Relaxed point defects in LaPd6Sb4 (P-6m2)

Each is one defect in a periodic cell, named by the atoms that it adds and removes. Nearby atoms may have rearranged, and its site needn't be the most stable one. Unless it was free, the lattice is the bulk crystal's, which may come from another functional.

One La vacancy (La5Pd36Sb24), relaxed in r2SCAN:
65
Lattice="3.8355 -6.6432 8.567 -7.6709 0 8.567 -3.8355 -6.6432 -8.567" pbc="T T T"
La -3.835 -6.643 -4.344
Sb -3.817 -9.17 -2.18
Pd -6.203 -8.03 -2.158
Pd -1.451 -8 -2.158
Sb -6.033 -5.396 -2.18
Sb -1.656 -5.364 -2.18
Pd -3.853 -3.9 -2.158
Pd -2.452 -10.181 0.005
Sb 0 -8.924 0
La -3.835 -6.643 -0.007
Pd 0 -6.209 0
Pd -7.591 -6.072 0.005
Pd -1.463 -3.676 0.005
Pd -6.129 -3.539 0
Sb -3.778 -2.181 0
Sb -2.128 -12.128 1.997
Sb -9.439 -5.379 1.997
Sb 0.061 -2.422 1.997
Pd -1.55 -8.044 2.063
Pd -6.192 -7.922 2.063
Pd -3.765 -3.964 2.063
Pd -0.067 -10.547 2.222
Sb -3.908 -9.2 2.161
Pd -9.101 -7.955 2.222
Sb -1.585 -5.428 2.161
Sb -6.013 -5.302 2.161
Pd -2.339 -1.427 2.222
Pd -2.399 -10.333 4.2
Pd -7.749 -6.042 4.2
Pd -1.359 -3.555 4.2
Pd -3.835 -12.874 4.284
Sb -7.566 -8.797 4.284
Sb -0.105 -8.797 4.284
La -3.835 -6.643 4.284
Pd -9.231 -3.528 4.284
Pd 1.56 -3.528 4.284
Sb -3.835 -2.335 4.284
Pd -5.272 -10.333 4.367
Pd 0.078 -6.042 4.367
Pd -6.312 -3.555 4.367
Pd -7.604 -10.547 6.345
Pd 1.43 -7.955 6.345
Pd -5.332 -1.427 6.345
Sb -3.763 -9.2 6.406
Sb -6.086 -5.428 6.406
Sb -1.658 -5.302 6.406
Pd -6.121 -8.044 6.504
Pd -1.479 -7.922 6.504
Pd -3.906 -3.964 6.504
Sb -5.543 -12.128 6.57
Sb 1.768 -5.379 6.57
Sb -7.732 -2.422 6.57
Pd -5.219 -10.181 8.562
La -3.835 -6.643 8.574
Pd -0.08 -6.072 8.562
Pd -6.208 -3.676 8.562
Pd -1.542 -3.539 8.567
Sb -3.893 -2.181 8.567
Sb -3.854 -9.17 10.747
Pd -6.22 -8 10.725
Pd -1.468 -8.03 10.725
Sb -6.015 -5.364 10.747
Sb -1.638 -5.396 10.747
Pd -3.818 -3.9 10.725
La -3.835 -6.643 12.911

One Pd vacancy (La6Pd35Sb24), relaxed in r2SCAN:
65
Lattice="3.8355 -6.6432 8.567 -7.6709 0 8.567 -3.8355 -6.6432 -8.567" pbc="T T T"
La -3.832 -6.645 -4.311
Sb -3.886 -9.17 -2.184
Sb -1.633 -5.404 -2.174
Sb -5.981 -5.346 -2.166
Pd -3.784 -3.892 -2.158
Pd -6.225 -7.973 -2.117
Pd -1.505 -8.035 -2.08
Pd -5.317 -10.166 0.038
Pd -2.406 -10.191 -0.021
La -3.821 -6.65 -0.015
Pd -7.632 -6.093 -0.021
Pd -0.033 -6.149 0.01
Pd -6.159 -3.576 0.011
Pd -1.482 -3.631 0.027
La -0.001 -0.009 0.001
Sb -0.032 -8.863 0.066
Sb -2.176 -11.938 2.13
Sb -3.687 -9.048 2.137
Sb -1.679 -5.57 2.147
Sb -9.263 -5.438 2.126
Sb -5.972 -5.41 2.142
Pd -3.775 -3.899 2.122
Sb -0.069 -2.565 2.134
Pd 0.077 -10.596 2.171
Pd -9.203 -8.064 2.191
Pd -6.182 -8.068 2.162
Pd -2.358 -1.277 2.155
Sb -0.012 -8.827 4.217
Pd -1.526 -3.599 4.246
Pd -3.821 -12.734 4.273
Pd -5.267 -10.188 4.256
Pd -2.362 -10.184 4.273
Sb -7.681 -8.9 4.306
La -3.823 -6.652 4.298
Pd -7.653 -6.164 4.273
Pd -0.048 -6.107 4.304
Pd -9.133 -3.601 4.275
Pd -6.21 -3.63 4.304
Pd 1.427 -3.594 4.276
Sb -3.866 -2.19 4.27
Sb -5.473 -12.004 6.418
Pd -6.192 -8.064 6.442
Pd -1.465 -7.966 6.364
Pd 1.491 -7.997 6.366
Sb -6.032 -5.433 6.449
Sb 1.645 -5.378 6.425
Pd -3.878 -3.909 6.401
Sb -7.682 -2.544 6.433
Pd -5.345 -1.343 6.425
Pd -7.67 -10.579 6.485
Sb -3.807 -9.17 6.457
Sb -1.673 -5.336 6.468
Sb 0.032 -8.827 8.544
Pd -5.284 -10.219 8.576
La -3.832 -6.645 8.595
Pd -0.009 -6.081 8.574
Pd -6.225 -3.611 8.577
Sb -3.872 -2.2 8.581
Sb -3.758 -9.188 10.724
Pd -6.127 -8.055 10.679
Pd -1.454 -7.928 10.659
Sb -6.091 -5.433 10.72
Sb -1.648 -5.301 10.717
Pd -3.909 -3.963 10.696
La -3.828 -6.638 12.85

One Sb vacancy (La6Pd36Sb23), relaxed in r2SCAN:
65
Lattice="3.8355 -6.6432 8.567 -7.6709 0 8.567 -3.8355 -6.6432 -8.567" pbc="T T T"
La -3.732 -6.646 -4.33
Sb -6.025 -5.385 -2.273
Pd -6.185 -8.005 -2.166
Pd -3.867 -3.912 -2.165
Sb -3.811 -9.133 -2.135
Sb -1.704 -5.38 -2.077
Pd -1.471 -7.997 -2.004
Pd -7.62 -6.186 -0.12
Pd -2.328 -10.179 0.011
Sb -7.584 -8.882 0.049
La -11.42 -6.625 0.036
Pd -1.456 -3.563 0.002
La -4.047 -6.544 0.06
Pd -0.088 -6.147 0.084
Sb -2.081 -11.916 2.123
Pd 0.283 -10.701 2.142
Sb -4.018 -9.032 2.132
Pd -9.201 -8.093 2.113
Pd -1.539 -7.969 2.142
Sb -8.927 -5.476 2.149
Pd -4.208 -3.958 2.095
Pd -2.341 -1.244 2.062
Pd -6.347 -7.663 2.189
Sb -1.858 -5.29 2.152
Sb -0.066 -2.568 2.164
Pd -3.789 -12.762 4.207
Pd -2.392 -10.137 4.2
Sb 0.072 -8.899 4.21
La -4.028 -6.51 4.223
Sb -3.771 -2.277 4.234
Pd -5.313 -10.244 4.282
Sb -7.674 -8.833 4.291
Pd -0.019 -6.181 4.272
Pd -9.056 -3.607 4.343
Pd -1.385 -3.629 4.331
Pd 1.497 -3.643 4.303
Pd -6.123 -3.594 4.404
Pd -7.665 -6.146 4.452
Pd -1.481 -8.014 6.287
Sb -5.47 -12.049 6.379
Pd -7.654 -10.574 6.424
Sb -3.864 -9.12 6.361
Pd -6.217 -7.982 6.448
Pd 1.495 -8.014 6.426
Sb -1.667 -5.419 6.418
Sb 1.679 -5.398 6.425
Pd -3.831 -3.927 6.449
Pd -5.275 -1.383 6.425
Sb -7.642 -2.524 6.471
Sb -6.02 -5.376 6.556
Pd -2.346 -10.219 8.399
Pd -5.24 -10.283 8.507
Pd 0.068 -6.118 8.548
Pd -1.385 -3.63 8.52
Sb -7.599 -8.899 8.641
Sb -0.022 -8.868 8.559
La -3.782 -6.731 8.614
Pd -6.184 -3.624 8.643
Sb -3.556 -9.461 10.702
Pd -5.933 -8.181 10.709
Pd -1.427 -7.915 10.737
Sb -6.062 -5.526 10.728
Sb -1.645 -5.302 10.687
Pd -3.929 -3.994 10.789
La -3.808 -6.727 12.814
